Tetragonal InBF4 from first principles

This crystal was built from GaBF4 (I-42m; itself a constructed crystal) by replacing Ga by In.

How was it computed?
The geometry is from HSE06 (VASP, 520 eV cutoff) under symmetry constraints. Values from r2SCAN (VASP) and the machine-learned potential PET-MAD-S 1.6 follow a separate relaxation.

Computing times, on virtual CPUs of a shared Intel Xeon server
Method | k-points | One run
HSE06 (VASP) | 5×5×5 | not given
r2SCAN (VASP) | 7×7×7 | not given
MS2 (GPAW) | 7×7×7 | 2.6 min on 2 CPUs
DD-RSH-CAM (VASP) | 4×4×4 | not given
HSE06+BSE (VASP) | 8×8×8 | not given
PET-MAD-S 1.6 | n/a | under 1 s on 1 CPU
One run is the wall time to compute the 6-atom cell from scratch, at fixed geometry with those k-points, plus any analysis of its bands, orbitals and charges, which differs between methods. One run of DD-RSH-CAM (VASP) leaves out the run for its permittivity. Semilocal runs correct the energies, forces and stresses of HSE06 (VASP) for a coarse k-mesh, and a single run's time leaves them out. The time of a method with +BSE in its name includes its semilocal bands and screening, but not the run whose gap it borrows.

What does the calculation predict?
Property | HSE06 | r2SCAN | PET-MAD-S 1.6
Band gap (eV) | 5.51 | 4.59 | n/a
Formation energy (eV/atom) | −2.660 | −2.695 | −2.729
Volume per atom (Å³) | 18.47 | 17.21 | 17.25
Harmonic-mean electron mass (m_e) | n/a | 0.739 | n/a
Harmonic-mean hole mass (m_e) | n/a | 3.18 | n/a
Highest TO phonon at Γ (cm⁻¹) | n/a | 1023 | 1012

In HSE06 the gap is indirect; the valence edge is mainly In s and F p. The hybrid DD-RSH-CAM in the program VASP disagrees on the band gap, giving 7.58 eV. TASK in the program GPAW has no result, as it didn't converge within the allowed steps. Excitons were added by the Bethe-Salpeter equation (HSE06+BSE, in VASP), on PBEsol bands moved rigidly to the gap of HSE06. In tests, such excitons' binding energies lay up to 35% above those of published calculations. The ions are held still. In a polar crystal their screening weakens the real binding, at times severalfold if it is well under 1 eV. The equation's k-mesh and limited bands can put its refractive index 5% off, or 10% near the absorption edge. HSE06's gap is often 1 to 3 eV too narrow in a wide-gap crystal, and about 1 eV in a thin film, which puts the excitons too low by as much, and an index up to 15% too high. In HSE06+BSE, the lowest direct exciton's binding energy is 1.30 eV, the lowest bright exciton's energy is 4.31 eV and the mean refractive index at 589 nm is 1.75. The binding energy counts from the smallest direct gap, and that exciton is bright.

What is known of its stability?
At 0 K, PBEsol in the program GPAW finds no imaginary vibration at the zone centre, though r2SCAN finds it unstable, with imaginary vibration at the zone centre (down to 34i cm⁻¹).

Where are the atoms?
The crystal is tetragonal (I-42m). Its primitive cell in extended XYZ format, in Å:
6
Lattice="-2.7677 2.7677 3.6159 2.7677 -2.7677 3.6159 2.7677 2.7677 -3.6159" pbc="T T T"
B 0 0 3.616
F 0.808 0.808 2.799
F 0.808 -0.808 4.433
F 1.96 1.96 -0.817
F -0.808 0.808 4.433
In 0 0 0

In has 8 F at 2.89 to 3.02 Å; B has 4 F at 1.40 Å.